Relaxed surfaces of Zr5Se8 (Cm)

Miller indices refer to the conventional cell with roughly a = 26.4 Å, b = 3.8 Å, c = 6.5 Å, beta = 93.4°. A slab's termination, or an adsorbate's site, needn't be the most stable one. Unless it was free, the lattice is the bulk crystal's, which may come from another functional.

A (100) slab with C added as an adsorbate (CSe16Zr10), relaxed in RPBE with the first 14 atoms held:
27
Lattice="3.7352 6.4608 0 -3.7352 6.4608 0 0 0 24.7225" pbc="T T F"
Se 0 0.108 6.196
Se 0 6.568 6.196
Se -1.868 3.262 6.26
Se 1.868 3.262 6.26
Zr -1.868 5.479 7.779
Zr 1.868 5.479 7.779
Zr 0 2.224 7.954
Zr 0 8.685 7.954
Se -1.868 3.457 9.639
Se 1.868 3.457 9.639
Se 0 6.383 9.633
Se 0 12.844 9.633
Zr -1.868 7.711 10.972
Zr 1.868 7.711 10.972
Se 0 2.391 12.724
Se -1.874 5.628 12.842
Se 1.874 5.628 12.842
Se 0 8.747 12.872
Zr 0 0.263 14.494
Zr -1.844 3.509 14.642
Zr 1.844 3.509 14.642
Zr 0 6.509 14.746
C 0 4.395 15.107
Se -1.911 7.784 16.172
Se 1.911 7.784 16.172
Se 0 11.054 16.174
Se 0 4.757 17.003

A (100) slab with C added as an adsorbate (CSe16Zr10), relaxed in RPBE with the first 14 atoms held:
27
Lattice="3.7352 6.4608 0 -3.7352 6.4608 0 0 0 24.7225" pbc="T T F"
Se 0 4.542 6.199
Se -1.868 7.747 6.237
Se 1.868 7.747 6.237
Se 0 11.003 6.199
Zr -1.868 3.46 7.797
Zr 1.868 3.46 7.797
Zr 0 0.225 7.87
Zr 0 6.686 7.87
Se 0 2.433 9.578
Se -1.868 5.546 9.557
Se 1.868 5.546 9.557
Se 0 8.894 9.578
Zr -1.868 7.711 11.25
Zr 1.868 7.711 11.25
Se 0.01 12.855 12.675
Se -0.038 6.424 12.761
Se -1.799 9.754 12.847
Se -1.915 3.362 12.855
Zr -0.124 2.062 14.57
Zr 1.869 5.614 14.635
Zr 0.015 8.592 14.553
Zr -1.459 5.1 14.974
C 0.451 4.077 15.109
Se -3.572 6.381 16.22
Se 1.777 3.272 16.29
Se 0.055 6.726 16.434
Se 1.7 9.471 16.427

A (100) slab with N added as an adsorbate (NSe16Zr10), relaxed in r2SCAN+rVV10 with the first 14 atoms held:
27
Lattice="3.7319 6.4602 0 -3.7319 6.4602 0 0 0 24.6894" pbc="T T F"
Se 0 0.116 6.243
Se 0 6.576 6.243
Se -1.866 3.283 6.305
Se 1.866 3.283 6.305
Zr -1.866 5.5 7.804
Zr 1.866 5.5 7.804
Zr 0 2.231 7.957
Zr 0 8.692 7.957
Se -1.866 3.457 9.616
Se 1.866 3.457 9.616
Se 0 6.4 9.621
Se 0 12.861 9.621
Zr -1.866 7.719 10.938
Zr 1.866 7.719 10.938
Se 0.028 2.339 12.661
Se 1.866 5.577 12.749
Se -0.028 8.799 12.661
Se -1.866 5.744 12.849
Zr -1.866 3.541 14.294
Zr 1.866 3.443 14.375
Zr 0.171 6.735 14.61
Zr 3.561 6.735 14.61
N 1.866 8.009 14.95
Se -0.061 4.397 15.964
Se -1.866 7.781 16.018
Se 0.061 10.857 15.964
Se 1.866 7.233 16.673

A (100) slab with N added as an adsorbate (NSe16Zr10), relaxed in r2SCAN+rVV10 with the first 14 atoms held:
27
Lattice="3.7319 6.4602 0 -3.7319 6.4602 0 0 0 24.6894" pbc="T T F"
Se 0 0.116 6.243
Se 0 6.576 6.243
Se -1.866 3.283 6.305
Se 1.866 3.283 6.305
Zr -1.866 5.5 7.804
Zr 1.866 5.5 7.804
Zr 0 2.231 7.957
Zr 0 8.692 7.957
Se -1.866 3.457 9.616
Se 1.866 3.457 9.616
Se 0 6.4 9.621
Se 0 12.861 9.621
Zr -1.866 7.719 10.938
Zr 1.866 7.719 10.938
Se 0 2.488 12.225
Se 0 9.203 12.682
Se -1.904 6.048 13.252
Se 1.904 6.048 13.252
N 0 3.348 14.602
Zr 0 7.485 14.581
Zr 0 1.289 14.701
Zr -1.657 4.263 15.258
Zr 1.657 4.263 15.258
Se -1.718 8.366 16.38
Se 1.718 8.366 16.38
Se 0 11.904 16.478
Se 0 5.52 16.779

A (100) slab with S added as an adsorbate (SSe16Zr10), relaxed in r2SCAN+rVV10 with the first 14 atoms held:
27
Lattice="3.7319 6.4602 0 -3.7319 6.4602 0 0 0 24.6894" pbc="T T F"
Se 0 4.525 6.25
Se 0 10.985 6.25
Se -1.866 7.752 6.276
Se 1.866 7.752 6.276
Zr -1.866 3.456 7.826
Zr 1.866 3.456 7.826
Zr 0 0.212 7.853
Zr 0 6.672 7.853
Se 0 2.4 9.546
Se -1.866 5.566 9.519
Se 1.866 5.566 9.519
Se 0 8.86 9.546
Zr -1.866 7.719 11.251
Zr 1.866 7.719 11.251
Se -1.751 3.473 12.515
Se 1.872 3.5 12.605
Se 3.697 6.402 12.601
Se 0.048 6.476 12.741
Zr 0.106 2.197 14.216
Zr 0.103 8.816 14.176
Zr -1.884 5.39 14.327
Zr 1.839 5.456 14.672
Se -1.731 3.199 15.866
Se -1.742 9.612 15.94
Se -3.587 6.538 15.972
S -0.272 5.407 16.244
Se 0.683 7.372 16.369

A (100) slab with S added as an adsorbate (SSe16Zr10), relaxed in r2SCAN+rVV10 with the first 14 atoms held:
27
Lattice="3.7319 6.4602 0 -3.7319 6.4602 0 0 0 24.6894" pbc="T T F"
Se 0 0.116 6.243
Se 0 6.576 6.243
Se -1.866 3.283 6.305
Se 1.866 3.283 6.305
Zr -1.866 5.5 7.804
Zr 1.866 5.5 7.804
Zr 0 2.231 7.957
Zr 0 8.692 7.957
Se -1.866 3.457 9.616
Se 1.866 3.457 9.616
Se 0 6.4 9.621
Se 0 12.861 9.621
Zr -1.866 7.719 10.938
Zr 1.866 7.719 10.938
Se -0.134 2.333 12.695
Se 0.134 8.793 12.695
Se -1.866 5.682 12.905
Se 1.866 5.876 12.934
Zr 1.866 3.432 13.877
Zr 0.11 0.275 14.783
Zr -1.866 3.749 14.811
Zr -0.11 6.735 14.783
Se 0.402 4.418 15.837
Se -0.402 10.878 15.837
Se -1.866 8.341 15.913
Se 1.866 7.923 16.168
S -1.866 5.752 16.37

A (100) slab with S added as an adsorbate (SSe16Zr10), relaxed in r2SCAN+rVV10 with the first 14 atoms held:
27
Lattice="3.7319 6.4602 0 -3.7319 6.4602 0 0 0 24.6894" pbc="T T F"
Se 0 4.525 6.25
Se 0 10.985 6.25
Se -1.866 7.752 6.276
Se 1.866 7.752 6.276
Zr -1.866 3.456 7.826
Zr 1.866 3.456 7.826
Zr 0 0.212 7.853
Zr 0 6.672 7.853
Se 0 2.4 9.546
Se -1.866 5.566 9.519
Se 1.866 5.566 9.519
Se 0 8.86 9.546
Zr -1.866 7.719 11.251
Zr 1.866 7.719 11.251
Se 1.865 3.479 12.544
Se 0.019 6.354 12.543
Se -0.02 12.814 12.543
Se -1.866 3.406 12.692
Zr 0.095 2.157 14.206
Zr -0.096 8.618 14.206
Zr -1.866 5.592 14.35
Zr 1.866 5.426 14.409
Se -1.866 3.242 15.784
Se 1.866 3.249 15.916
Se -0.01 0.09 15.956
Se 0.01 6.551 15.956
S 1.867 9.667 17.878

A (100) slab with S added as an adsorbate (SSe16Zr10), relaxed in r2SCAN+rVV10 with the first 14 atoms held:
27
Lattice="3.7319 6.4602 0 -3.7319 6.4602 0 0 0 24.6894" pbc="T T F"
Se 0 0.116 6.243
Se 0 6.576 6.243
Se -1.866 3.283 6.305
Se 1.866 3.283 6.305
Zr -1.866 5.5 7.804
Zr 1.866 5.5 7.804
Zr 0 2.231 7.957
Zr 0 8.692 7.957
Se -1.866 3.457 9.616
Se 1.866 3.457 9.616
Se 0 6.4 9.621
Se 0 12.861 9.621
Zr -1.866 7.719 10.938
Zr 1.866 7.719 10.938
Se 0.03 2.372 12.623
Se -1.866 5.515 12.619
Se 1.866 5.549 12.628
Se -0.03 8.833 12.623
Zr -0.039 0.171 14.216
Zr 0.039 6.631 14.216
Zr -1.866 3.372 14.266
Se -1.866 7.541 15.821
Se 1.866 7.696 15.835
Se -0.162 4.568 15.873
Se 0.162 11.028 15.873
Zr 1.866 3.391 16.955
S 1.866 3.362 19.159

A (100) slab with S added as an adsorbate (SSe16Zr10), relaxed in RPBE with the first 12 atoms held:
27
Lattice="3.7352 6.4608 0 -3.7352 6.4608 0 0 0 24.7225" pbc="T T F"
Se 0 4.542 6.199
Se -1.868 7.747 6.237
Se 1.868 7.747 6.237
Se 0 11.003 6.199
Zr -1.868 3.46 7.797
Zr 1.868 3.46 7.797
Zr 0 0.225 7.87
Zr 0 6.686 7.87
Se 0 2.433 9.578
Se -1.868 5.546 9.557
Se 1.868 5.546 9.557
Se 0 8.894 9.578
Zr -1.87 7.671 11.112
Zr 1.868 7.746 11.268
Se -0.004 6.363 12.639
Se 0.003 12.819 12.635
Se 1.87 3.257 12.743
Se -1.866 3.373 13.011
Zr 0.006 1.976 14.415
Zr 0 8.44 14.419
Zr 1.865 5.312 14.492
Zr -1.856 4.75 15.482
Se -1.866 9.491 16.091
Se 0.067 6.301 16.175
Se -0.06 12.75 16.165
Se 1.872 8.696 16.409
S -1.848 4.059 17.799

A (100) slab with S added as an adsorbate (SSe16Zr10), relaxed in RPBE with the first 12 atoms held:
27
Lattice="3.7352 6.4608 0 -3.7352 6.4608 0 0 0 24.7225" pbc="T T F"
Se 0 4.542 6.199
Se -1.868 7.747 6.237
Se 1.868 7.747 6.237
Se 0 11.003 6.199
Zr -1.868 3.46 7.797
Zr 1.868 3.46 7.797
Zr 0 0.225 7.87
Zr 0 6.686 7.87
Se 0 2.433 9.578
Se -1.868 5.546 9.557
Se 1.868 5.546 9.557
Se 0 8.894 9.578
Zr -1.956 7.715 11.168
Zr 1.999 7.657 11.28
Se -0.014 6.4 12.639
Se -1.834 3.394 12.698
Se 0.085 12.756 12.696
Se 1.907 3.298 12.861
Zr -0.073 2.088 14.385
Zr 0.152 8.553 14.43
Zr 1.891 5.538 14.482
Zr -1.822 5.35 14.595
Se -1.848 9.651 15.999
Se -1.825 3.187 16.145
Se -3.705 6.463 16.145
Se 0.035 6.471 16.157
S -1.853 9.631 18.125

A (010) slab with Se4 beyond the crystal's formula (Se52Zr30), relaxed in r2SCAN+rVV10:
82
Lattice="6.4608 0 0 -1.8547 25.4661 0 0 0 28.0731" pbc="T T F"
Se 4.541 20.21 7.082
Se 2.137 17.446 7.343
Se 0.35 13.647 7.691
Zr 0.167 19.035 7.857
Se 5.483 7.654 9.095
Zr 1.189 15.561 9.066
Se 3.079 4.845 9.261
Se 3.341 11.127 9.349
Zr 3.442 19.222 9.252
Se 1.297 20.795 9.293
Se 1.288 1.035 9.523
Se -0.936 17.42 9.475
Zr 5.273 12.722 9.617
Se 3.493 14.679 9.607
Zr 1.105 6.425 9.803
Zr 2.123 2.922 10.94
Se 2.389 17.607 11.122
Se 4.482 20.813 11.078
Se 2.409 23.966 11.106
Zr 4.378 6.573 11.207
Zr 2.344 12.719 11.188
Se 2.23 8.13 11.293
Se 0.132 11.162 11.315
Se 0.136 14.518 11.303
Zr 6.204 0.075 11.423
Se -0.001 4.77 11.383
Zr 0.202 19.203 11.377
Se 4.426 2.031 11.465
Zr 3.27 0.033 12.995
Zr 3.495 19.304 13.048
Se 1.314 20.915 13.035
Se 3.319 4.914 13.051
Se 5.414 8.107 13.079
Zr 5.354 12.763 13.132
Se 3.284 14.509 13.111
Zr 1.231 16.301 13.086
Se -1.068 17.513 13.077
Se -0.797 23.936 13.083
Se 1.068 1.828 13.155
Se 3.275 11.152 13.154
Zr 1.134 6.506 13.341
Zr 0.206 19.239 14.733
Zr 6.282 0.03 14.941
Se 0.141 14.561 14.919
Se 2.348 23.885 14.919
Se 4.211 1.776 14.962
Zr 2.158 3.568 14.987
Se -0.14 4.78 14.996
Zr 4.422 6.571 15.025
Se 2.242 8.182 15.038
Se 0.131 11.203 14.99
Se 2.391 17.647 15.022
Se 4.486 20.84 14.994
Zr 2.343 12.766 15.078
Zr 5.277 12.808 16.65
Se 3.499 14.764 16.608
Zr 1.129 6.47 16.696
Se -0.929 17.503 16.69
Se 1.063 1.785 16.77
Se 1.303 20.863 16.78
Se -0.795 23.895 16.758
Zr 3.451 19.306 16.866
Zr 1.416 25.452 16.885
Se 3.317 4.874 16.951
Se 5.409 8.08 16.995
Se 3.336 11.233 16.968
Zr 1.195 15.655 17.133
Zr 0.178 19.158 18.27
Se 4.42 1.946 18.466
Se 0.36 13.768 18.55
Zr 4.346 25.455 18.457
Se -0.009 4.686 18.598
Se 2.414 23.86 18.724
Zr 4.369 6.488 18.821
Se 2.224 8.062 18.78
Se 2.152 17.578 18.812
Zr 2.116 2.828 19.007
Se 4.556 20.387 18.979
Zr 1.094 6.302 20.217
Se 1.277 0.914 20.382
Se 3.065 4.713 20.731
Se 5.468 7.477 20.991

A (010) slab with Se6Zr2 beyond the crystal's formula (Se46Zr27), relaxed in r2SCAN+rVV10:
73
Lattice="6.4608 0 0 -1.8547 25.4661 0 0 0 26.2055" pbc="T T F"
Se 4.569 20.175 7.158
Se 2.159 17.387 7.362
Se 0.371 13.585 7.67
Zr 0.185 18.963 7.902
Se 5.554 7.671 9.1
Zr 1.209 15.483 9.067
Se 1.037 1.737 9.307
Se 3.15 4.852 9.273
Se 3.352 11.063 9.29
Zr 3.46 19.13 9.301
Se -0.929 23.709 9.35
Se 1.317 20.703 9.356
Se -0.921 17.329 9.498
Zr 5.292 12.639 9.584
Se 3.514 14.6 9.597
Zr 1.007 25.268 9.786
Zr 1.15 6.413 9.875
Zr 2.197 3.141 11.111
Zr 4.446 6.51 11.123
Se 4.496 20.69 11.147
Se 4.34 1.668 11.184
Zr 2.36 12.628 11.156
Se 2.404 17.496 11.151
Zr -1.812 25.356 11.177
Se -0.066 4.644 11.325
Se 2.359 8.129 11.307
Se 0.151 11.064 11.267
Se 0.154 14.419 11.292
Se 2.446 23.748 11.311
Zr 0.218 19.09 11.425
Se 0.945 1.75 13.103
Se 3.337 4.791 13.103
Zr 1.126 6.436 13.103
Se 5.419 7.992 13.103
Se 3.298 11.046 13.103
Zr 5.377 12.649 13.103
Se 3.303 14.395 13.103
Zr 1.243 16.176 13.103
Se -1.055 17.382 13.103
Zr 3.506 19.167 13.103
Se 1.329 20.783 13.103
Se -0.881 23.8 13.103
Zr 1.194 25.447 13.103
Zr 0.218 19.09 14.781
Se -0.066 4.644 14.88
Se 2.359 8.129 14.898
Se 0.151 11.064 14.939
Se 0.154 14.419 14.914
Se 2.446 23.748 14.894
Se 4.34 1.668 15.022
Zr 2.36 12.628 15.05
Zr -1.812 25.356 15.028
Zr 2.197 3.141 15.095
Zr 4.446 6.51 15.083
Se 2.404 17.496 15.055
Se 4.496 20.69 15.058
Zr 1.15 6.413 16.33
Zr 1.007 25.268 16.42
Zr 5.292 12.639 16.622
Se 3.514 14.6 16.608
Se -0.921 17.329 16.707
Se 1.317 20.703 16.849
Se 1.037 1.737 16.899
Se 3.15 4.852 16.933
Se 3.352 11.063 16.916
Zr 3.46 19.13 16.905
Se -0.929 23.709 16.856
Se 5.554 7.671 17.106
Zr 1.209 15.483 17.138
Zr 0.185 18.963 18.303
Se 0.371 13.585 18.536
Se 2.159 17.387 18.843
Se 4.569 20.175 19.048

A (010) slab with Se10Zr3 beyond the crystal's formula (Se50Zr28), relaxed in r2SCAN+rVV10:
78
Lattice="6.4608 0 0 -1.8547 25.4661 0 0 0 28.0731" pbc="T T F"
Se 2.369 17.303 7.381
Se 0.287 13.707 7.68
Zr 1.184 15.669 8.99
Se 5.459 7.659 9.08
Se 1.432 20.604 9.142
Se 3.082 4.848 9.245
Zr 3.281 18.81 9.231
Se -0.839 17.538 9.257
Se 3.355 11.118 9.423
Se 1.274 1.062 9.478
Zr 5.263 12.774 9.623
Se 3.458 14.671 9.722
Zr 1.089 6.429 9.763
Zr 2.123 2.928 10.922
Zr 0.147 19.333 10.942
Se 4.428 20.725 10.97
Se 2.398 23.947 11.07
Zr 4.363 6.54 11.178
Zr 2.323 12.717 11.223
Se 2.309 17.557 11.223
Se 2.198 8.119 11.276
Se 0.105 11.175 11.331
Se 0.124 14.53 11.297
Zr 6.203 0.05 11.369
Se 4.42 2.013 11.399
Se 0.019 4.782 11.379
Zr 3.264 0.023 12.947
Se -0.96 17.609 12.968
Se 1.285 20.817 12.976
Se -0.795 23.917 13.041
Se 0.994 1.797 13.079
Se 3.364 4.918 13.089
Se 5.412 8.116 13.068
Zr 3.523 19.355 13.089
Se 3.269 11.156 13.2
Zr 5.366 12.769 13.168
Se 3.306 14.503 13.167
Zr 1.199 16.1 13.201
Zr 1.155 6.506 13.327
Zr 0.227 19.239 14.746
Zr 6.293 0.036 14.905
Se 4.234 1.77 14.906
Zr 2.126 3.367 14.872
Se 2.341 23.889 14.873
Zr 4.45 6.622 14.984
Se 0.132 11.183 15.032
Se 0.066 14.53 14.994
Se 2.436 17.651 14.984
Se 4.485 20.849 15.006
Se -0.032 4.876 15.105
Se 2.212 8.084 15.097
Zr 2.337 12.756 15.126
Zr 5.276 12.783 16.704
Se 3.492 14.746 16.674
Se -0.908 17.515 16.694
Se -0.822 23.908 16.742
Se 1.052 1.797 16.776
Se 3.237 4.824 16.85
Se 1.271 20.852 16.797
Zr 3.435 19.273 16.895
Zr 1.396 25.45 16.85
Se 3.326 11.214 17.003
Zr 1.074 6.6 17.131
Se 5.355 7.992 17.103
Zr 1.196 15.661 17.151
Zr 0.162 19.163 18.31
Zr 6.19 0.041 18.45
Se 4.386 1.938 18.351
Se 0.347 13.795 18.595
Se 2.428 23.851 18.65
Se 0.088 4.805 18.816
Zr 4.208 6.077 18.842
Se 2.154 17.581 18.828
Se 2.359 7.871 18.931
Se 4.532 20.392 18.993
Zr 2.111 2.936 19.083
Se 1.214 0.974 20.393
Se 3.296 4.57 20.692

A (010) slab with Se8Zr4 beyond the crystal's formula (Se48Zr29), relaxed in r2SCAN+rVV10:
77
Lattice="6.4608 0 0 -1.8547 25.4661 0 0 0 26.2055" pbc="T T F"
Se 4.653 20.382 7.204
Se 0.194 14.457 7.404
Se 2.264 17.586 7.406
Se 0.12 10.922 7.58
Zr 2.015 12.534 7.92
Zr 0.254 19.125 7.956
Se 5.468 7.706 9.087
Se 0.974 1.801 9.303
Se 3.07 4.919 9.271
Zr -0.781 12.653 9.343
Se 3.507 14.438 9.276
Zr 1.315 15.811 9.264
Zr 3.545 19.251 9.271
Se 1.397 20.829 9.438
Se -0.983 23.774 9.355
Se 3.475 11.057 9.473
Se -0.917 17.437 9.481
Zr 0.948 25.338 9.788
Zr 1.071 6.477 9.881
Zr 2.127 3.206 11.111
Zr 4.369 6.567 11.127
Se 4.277 1.741 11.183
Zr 2.256 12.807 11.218
Se 0.041 14.519 11.223
Se 2.463 17.544 11.193
Se 4.551 20.779 11.201
Zr 4.589 25.427 11.18
Se -0.141 4.703 11.328
Se 2.28 8.194 11.316
Se 0.172 11.139 11.309
Se 2.391 23.821 11.316
Zr 0.248 19.166 11.39
Zr 2.991 0.056 13.103
Se 0.879 1.815 13.103
Se 3.261 4.858 13.103
Zr 1.044 6.5 13.103
Se 5.339 8.06 13.103
Se 3.377 11.202 13.103
Zr -0.926 12.754 13.103
Se 3.446 14.5 13.103
Zr 1.312 15.98 13.103
Se -0.931 17.455 13.103
Zr 3.542 19.24 13.103
Se 1.386 20.834 13.103
Se -0.934 23.87 13.103
Zr 0.248 19.166 14.816
Se -0.141 4.703 14.878
Se 2.28 8.194 14.89
Se 0.172 11.139 14.897
Se 2.391 23.821 14.889
Se 4.277 1.741 15.023
Zr 2.256 12.807 14.988
Se 0.041 14.519 14.983
Se 2.463 17.544 15.013
Se 4.551 20.779 15.005
Zr 4.589 25.427 15.025
Zr 2.127 3.206 15.095
Zr 4.369 6.567 15.079
Zr 1.071 6.477 16.324
Zr 0.948 25.338 16.417
Se 3.475 11.057 16.733
Se -0.917 17.437 16.724
Se 1.397 20.829 16.767
Se 0.974 1.801 16.902
Se 3.07 4.919 16.934
Zr -0.781 12.653 16.862
Se 3.507 14.438 16.93
Zr 1.315 15.811 16.942
Zr 3.545 19.251 16.935
Se -0.983 23.774 16.851
Se 5.468 7.706 17.118
Zr 0.254 19.125 18.249
Zr 2.015 12.534 18.285
Se 0.12 10.922 18.625
Se 0.194 14.457 18.802
Se 2.264 17.586 18.799
Se 4.653 20.382 19.001

A (010) slab with Se4Zr beyond the crystal's formula (Se52Zr31), relaxed in r2SCAN+rVV10:
83
Lattice="6.4608 0 0 -1.8547 25.4661 0 0 0 26.2055" pbc="T T F"
Se 0.009 5.227 7.155
Se 4.589 20.37 7.208
Se 2.449 7.92 7.255
Se 0.119 14.454 7.403
Se 2.198 17.571 7.409
Se 0.001 10.95 7.538
Zr 4.47 6.542 7.876
Zr 1.93 12.516 7.916
Zr 0.19 19.11 7.958
Zr 1.223 6.551 9.113
Se 3.314 4.762 9.278
Zr -0.868 12.652 9.342
Se 3.427 14.421 9.272
Zr 1.239 15.796 9.267
Zr 3.479 19.238 9.271
Se -0.938 23.764 9.336
Se 1.057 1.8 9.364
Se 1.333 20.812 9.442
Se 5.564 8.125 9.522
Se 3.383 11.048 9.482
Se -0.985 17.424 9.482
Zr 0.998 25.327 9.79
Se 0.101 4.865 11.133
Se 4.335 1.694 11.213
Zr 2.21 3.235 11.204
Se 2.236 7.989 11.199
Zr 2.176 12.793 11.221
Se -0.037 14.506 11.227
Se 2.398 17.526 11.193
Se 4.488 20.761 11.202
Zr -1.824 25.389 11.17
Zr 4.377 6.44 11.349
Se 0.092 11.127 11.305
Se 2.436 23.783 11.311
Zr 0.185 19.147 11.392
Se 0.903 1.793 13.103
Se 3.41 4.728 13.103
Zr 1.192 6.445 13.103
Se 5.527 8.083 13.103
Se 3.291 11.174 13.103
Zr 5.45 12.731 13.103
Se 3.371 14.481 13.103
Zr 1.239 15.969 13.103
Se -1.001 17.439 13.103
Zr 3.477 19.223 13.103
Se 1.324 20.817 13.103
Se -0.909 23.823 13.103
Zr 1.163 25.458 13.103
Zr 0.185 19.147 14.813
Zr 4.377 6.44 14.856
Se 0.092 11.127 14.901
Se 2.436 23.783 14.894
Se 4.335 1.694 14.993
Zr 2.21 3.235 15.002
Se 2.236 7.989 15.006
Zr 2.176 12.793 14.985
Se -0.037 14.506 14.978
Se 2.398 17.526 15.013
Se 4.488 20.761 15.004
Zr -1.824 25.389 15.035
Se 0.101 4.865 15.073
Zr 0.998 25.327 16.416
Se 5.564 8.125 16.684
Se 3.383 11.048 16.723
Se -0.985 17.424 16.724
Se 1.057 1.8 16.842
Se 1.333 20.812 16.763
Se 3.314 4.762 16.927
Zr -0.868 12.652 16.863
Se 3.427 14.421 16.934
Zr 1.239 15.796 16.938
Zr 3.479 19.238 16.935
Se -0.938 23.764 16.869
Zr 1.223 6.551 17.093
Zr 0.19 19.11 18.247
Zr 4.47 6.542 18.329
Zr 1.93 12.516 18.29
Se 0.001 10.95 18.668
Se 0.119 14.454 18.802
Se 2.198 17.571 18.797
Se 2.449 7.92 18.951
Se 4.589 20.37 18.998
Se 0.009 5.227 19.05

A (010) slab with Se6Zr2 beyond the crystal's formula (Se46Zr27), relaxed in r2SCAN+rVV10:
73
Lattice="6.4608 0 0 -1.8547 25.4661 0 0 0 26.2055" pbc="T T F"
Se 0.211 14.444 7.367
Se 2.601 17.54 7.395
Se 0.116 10.918 7.586
Zr 2.026 12.52 7.934
Zr 1.397 16.002 9.009
Se 5.418 7.682 9.089
Se 0.925 1.768 9.307
Se 3.021 4.895 9.275
Zr -0.787 12.638 9.343
Se 3.468 14.402 9.323
Se -0.704 17.666 9.262
Se 1.589 20.7 9.276
Se -1.045 23.748 9.346
Zr 3.446 18.942 9.4
Se 3.47 11.037 9.501
Zr 0.897 25.295 9.79
Zr 1.024 6.459 9.881
Zr 0.299 19.368 11.039
Zr 2.078 3.178 11.108
Zr 4.32 6.549 11.131
Se 0.044 14.578 11.093
Se 4.222 1.706 11.182
Zr 2.233 12.8 11.245
Se 4.608 20.758 11.164
Zr 4.533 25.394 11.18
Se -0.186 4.684 11.328
Se 2.235 8.177 11.315
Se 0.149 11.148 11.331
Se 2.443 17.483 11.262
Se 2.337 23.783 11.32
Zr 2.936 0.016 13.103
Se 0.829 1.787 13.103
Se 3.211 4.834 13.103
Zr 0.994 6.485 13.103
Se 5.291 8.045 13.103
Se 3.424 11.237 13.103
Zr -0.862 12.83 13.103
Se 3.5 14.525 13.103
Zr 1.256 15.728 13.103
Se -0.688 17.677 13.103
Zr 3.573 19.243 13.103
Se 1.443 20.716 13.103
Se -0.99 23.835 13.103
Se -0.186 4.684 14.877
Se 2.235 8.177 14.89
Se 0.149 11.148 14.874
Se 2.443 17.483 14.943
Se 2.337 23.783 14.886
Se 4.222 1.706 15.023
Zr 2.233 12.8 14.961
Se 4.608 20.758 15.042
Zr 4.533 25.394 15.025
Zr 2.078 3.178 15.098
Zr 4.32 6.549 15.075
Se 0.044 14.578 15.112
Zr 0.299 19.368 15.167
Zr 1.024 6.459 16.324
Zr 0.897 25.295 16.415
Se 3.47 11.037 16.704
Zr 3.446 18.942 16.805
Se 0.925 1.768 16.899
Se 3.021 4.895 16.931
Zr -0.787 12.638 16.863
Se 3.468 14.402 16.883
Se -0.704 17.666 16.943
Se 1.589 20.7 16.93
Se -1.045 23.748 16.859
Se 5.418 7.682 17.117
Zr 1.397 16.002 17.197
Zr 2.026 12.52 18.272
Se 0.116 10.918 18.619
Se 0.211 14.444 18.838
Se 2.601 17.54 18.81

A (010) slab with Se2 beyond the crystal's formula (Se58Zr35), relaxed in r2SCAN+rVV10:
93
Lattice="6.4608 0 0 -1.8547 25.4661 0 0 0 29.9407" pbc="T T F"
Se 4.666 20.312 7.114
Se 2.265 17.508 7.308
Zr 0.279 19.088 7.845
Se 5.438 7.544 9.039
Se 3.03 4.742 9.231
Zr 3.537 19.188 9.227
Se 3.402 14.463 9.274
Se 1.396 20.809 9.342
Se -0.906 17.402 9.379
Se 1.243 0.935 9.534
Se 3.209 10.9 9.48
Zr 1.485 16.196 9.55
Zr 1.056 6.321 9.769
Zr 5.096 12.474 9.772
Zr 2.08 2.835 10.932
Se 0.105 14.451 11.106
Se 4.631 20.808 11.111
Zr 4.331 6.484 11.172
Se 2.181 8.039 11.245
Zr 2.353 12.743 11.228
Zr 0.359 19.085 11.247
Se 2.369 23.882 11.166
Se 0.166 11.074 11.341
Se 2.678 17.632 11.261
Se -0.052 4.68 11.358
Se 4.384 1.948 11.464
Zr 4.312 25.457 11.452
Zr 1.257 16.104 12.901
Se 3.27 4.841 13.018
Se 5.364 8.043 13.022
Zr 3.525 19.372 12.995
Zr 1.378 25.444 13.029
Zr 5.381 12.773 13.066
Se 3.381 14.544 13.111
Se 1.315 20.833 13.064
Se -0.829 23.883 13.136
Se 1.023 1.769 13.157
Se 3.279 11.166 13.192
Se -0.892 17.616 13.153
Zr 1.083 6.432 13.295
Zr 6.243 -0.002 14.97
Se 4.172 1.744 14.97
Zr 2.109 3.52 14.97
Se -0.194 4.726 14.97
Zr 4.366 6.513 14.97
Se 2.187 8.133 14.97
Se 0.069 11.242 14.97
Zr 2.229 12.839 14.97
Se 0.087 14.614 14.97
Se 2.402 17.611 14.97
Zr 0.25 19.34 14.97
Se 4.547 20.879 14.97
Se 2.311 23.85 14.97
Zr 1.083 6.432 16.646
Se 3.279 11.166 16.749
Se 1.023 1.769 16.783
Se 3.381 14.544 16.829
Se -0.892 17.616 16.787
Se -0.829 23.883 16.805
Se 3.27 4.841 16.923
Se 5.364 8.043 16.919
Zr 5.381 12.773 16.875
Zr 3.525 19.372 16.946
Se 1.315 20.833 16.877
Zr 1.378 25.444 16.912
Zr 1.257 16.104 17.04
Se 4.384 1.948 18.477
Zr 4.312 25.457 18.489
Se -0.052 4.68 18.583
Se 0.166 11.074 18.6
Se 2.181 8.039 18.696
Zr 2.353 12.743 18.712
Se 2.678 17.632 18.68
Zr 0.359 19.085 18.694
Zr 4.331 6.484 18.768
Se 0.105 14.451 18.835
Se 4.631 20.808 18.83
Se 2.369 23.882 18.775
Zr 2.08 2.835 19.009
Zr 1.056 6.321 20.172
Zr 5.096 12.474 20.169
Se 1.243 0.935 20.406
Zr 1.485 16.196 20.39
Se 3.209 10.9 20.46
Se -0.906 17.402 20.561
Se 1.396 20.809 20.598
Se 3.03 4.742 20.71
Se 3.402 14.463 20.666
Zr 3.537 19.188 20.714
Se 5.438 7.544 20.901
Zr 0.279 19.088 22.096
Se 2.265 17.508 22.632
Se 4.666 20.312 22.826
